Relaxed point defects in OsSi (P213)

Each is one defect in a periodic cell, named by the atoms that it adds and removes. Nearby atoms may have rearranged, and its site needn't be the most stable one. Unless it was free, the lattice is the bulk crystal's, which may come from another functional.

One interstitial Si atom (Os32Si33, charge -4), relaxed in r2SCAN:
65
Lattice="9.5157 0 0 0 9.5157 0 0 0 9.5157" pbc="T T T"
Si 0.5 0.46 0.515
Os 7.715 9.05 0.501
Os 3.014 4.073 0.55
Os 7.55 4.155 0.646
Si 8.662 6.305 0.744
Si 3.968 1.604 0.8
Si 8.387 1.964 0.791
Si 4.002 6.335 0.756
Os 2.804 8.969 0.787
Si 5.394 3.958 1.53
Si 0.777 3.962 1.647
Si 5.518 8.833 1.601
Os 6.527 6.69 1.748
Os 6.337 1.799 1.808
Os 1.807 6.257 1.82
Os 1.909 1.884 1.943
Si 0.813 8.339 2.024
Os 8.965 0.68 2.787
Os 8.76 5.354 2.922
Os 4.145 0.57 3.045
Os 4.228 5.362 2.957
Si 7.764 3.196 3.184
Si 3.173 7.83 3.153
Si 7.995 7.91 3.167
Si 3.191 3.256 3.3
Si 6.398 5.591 3.949
Si 1.567 0.831 4.009
Si 6.382 0.758 3.997
Si 1.576 5.278 4.02
Os 0.443 3.111 4.064
Os 5.399 2.968 4.2
Os 0.714 7.452 4.173
Os 5.383 7.757 4.183
Os 2.938 8.864 5.303
Os 7.814 8.889 5.332
Si 3.974 1.578 5.405
Os 7.697 4.232 5.398
Si 8.818 1.574 5.463
Os 3.21 4.293 5.476
Si 8.718 6.366 5.606
Si 4.041 6.47 5.673
Os 1.793 1.85 6.299
Si 0.843 4.058 6.277
Si 0.776 8.64 6.283
Si 5.609 8.782 6.343
Si 5.554 3.993 6.435
Os 6.682 1.769 6.521
Os 6.525 6.584 6.588
Os 1.817 6.547 6.706
Os 4.134 0.671 7.557
Os 9.04 0.531 7.672
Si 3.185 3.212 7.797
Os 8.966 5.338 7.769
Si 8.004 3.156 7.945
Os 4.233 5.456 7.883
Si 7.934 7.922 7.897
Si 3.155 7.97 8.009
Si 1.949 0.759 8.337
Si 6.299 0.772 8.643
Os 5.311 2.939 8.831
Si 1.601 5.498 8.83
Si 6.384 5.671 8.793
Os 5.323 7.861 8.946
Os 0.742 2.709 9.014
Os 0.55 7.715 9.034

Os in place of one Si atom (Os33Si31, charge +2), loosely relaxed in r2SCAN:
64
Lattice="9.5157 0 0 0 9.5157 0 0 0 9.5157" pbc="T T T"
Os 3.004 4.159 0.636
Os 7.712 4.159 0.6
Os 2.997 8.865 0.555
Os 7.726 8.924 0.609
Si 3.984 1.578 0.756
Si 8.715 1.596 0.762
Si 4.003 6.404 0.789
Si 8.716 6.354 0.778
Os 1.659 1.617 1.58
Si 0.791 3.974 1.625
Si 5.525 3.957 1.625
Si 0.753 8.734 1.594
Si 5.526 8.748 1.608
Os 6.539 1.787 1.801
Os 1.795 6.548 1.788
Os 6.533 6.552 1.79
Os 8.91 0.614 3.012
Os 4.111 0.662 2.976
Os 2.996 3.067 3.039
Os 4.165 5.344 3
Os 8.922 5.357 2.965
Si 7.914 3.171 3.171
Si 3.137 7.945 3.159
Si 7.916 7.934 3.151
Si 1.61 0.84 3.977
Si 6.381 0.791 3.996
Si 1.603 5.53 3.978
Si 6.374 5.597 3.992
Os 0.615 3.046 4.217
Os 5.33 2.987 4.174
Os 0.586 7.727 4.161
Os 5.326 7.777 4.152
Os 7.703 4.175 5.345
Os 3.013 4.167 5.351
Os 2.935 8.946 5.355
Os 7.726 8.921 5.353
Si 3.934 1.631 5.531
Si 8.726 1.61 5.531
Si 8.721 6.368 5.538
Si 3.974 6.401 5.562
Si 0.789 4.029 6.408
Si 5.555 3.987 6.394
Si 0.75 8.718 6.354
Si 5.531 8.757 6.353
Os 6.534 1.793 6.541
Os 1.775 6.532 6.547
Os 6.527 6.562 6.533
Os 1.773 1.818 6.559
Os 4.149 0.604 7.72
Os 8.916 0.6 7.727
Os 4.167 5.361 7.745
Os 8.887 5.367 7.736
Si 3.159 3.178 7.926
Si 7.901 3.171 7.915
Si 3.172 7.905 7.893
Si 7.911 7.921 7.922
Si 1.591 0.744 8.702
Si 6.348 0.772 8.732
Si 6.367 5.553 8.739
Si 1.581 5.529 8.754
Os 0.583 3.003 8.907
Os 5.349 2.969 8.93
Os 0.588 7.719 8.932
Os 5.373 7.747 8.915

Os in place of one Si atom (Os33Si31, charge -5, atomic moments summing to 1 μB), loosely relaxed in r2SCAN:
64
Lattice="9.5157 0 0 0 9.5157 0 0 0 9.5157" pbc="T T T"
Os 2.89 4.082 0.415
Os 7.615 4.199 0.605
Os 3.05 8.938 0.618
Os 7.708 8.907 0.6
Si 8.693 1.584 0.727
Si 8.696 6.369 0.758
Si 4.034 6.232 0.851
Si 3.924 1.691 0.961
Os 1.453 1.692 1.491
Si 5.249 3.871 1.649
Si 0.802 3.988 1.579
Si 5.519 8.729 1.595
Si 0.829 8.758 1.603
Os 6.583 1.821 1.769
Os 1.857 6.555 1.789
Os 6.517 6.563 1.815
Os 8.928 5.377 2.918
Os 8.905 0.529 3.012
Os 3.117 3.005 2.969
Os 4.357 0.611 3.064
Si 7.882 3.218 3.155
Os 4.248 5.399 3.22
Si 3.232 7.928 3.16
Si 7.939 7.885 3.182
Si 1.762 0.981 3.839
Si 1.688 5.413 3.902
Si 6.51 0.805 3.994
Si 6.426 5.614 4.039
Os 0.54 3.012 4.148
Os 5.426 2.989 4.208
Os 0.63 7.649 4.156
Os 5.395 7.785 4.232
Os 2.927 8.953 5.294
Si 3.878 1.653 5.435
Os 7.748 4.199 5.387
Os 7.801 8.886 5.388
Si 8.791 1.574 5.545
Os 3.01 4.126 5.45
Si 3.993 6.365 5.547
Si 8.758 6.384 5.558
Si 0.781 8.735 6.317
Si 0.762 3.975 6.389
Si 5.554 3.963 6.395
Si 5.578 8.77 6.373
Os 1.721 1.753 6.544
Os 6.594 1.765 6.532
Os 1.809 6.554 6.552
Os 6.545 6.565 6.573
Os 4.146 0.596 7.659
Os 8.924 0.564 7.74
Os 4.181 5.357 7.738
Os 8.892 5.424 7.749
Si 3.18 3.116 7.817
Si 7.809 3.243 7.911
Si 3.151 7.938 7.945
Si 7.929 7.91 7.939
Si 6.322 0.756 8.728
Si 1.573 5.562 8.722
Si 1.569 0.788 8.764
Os 0.432 3.04 8.815
Si 6.328 5.56 8.755
Os 5.332 2.927 8.908
Os 0.618 7.748 8.943
Os 5.337 7.728 8.925
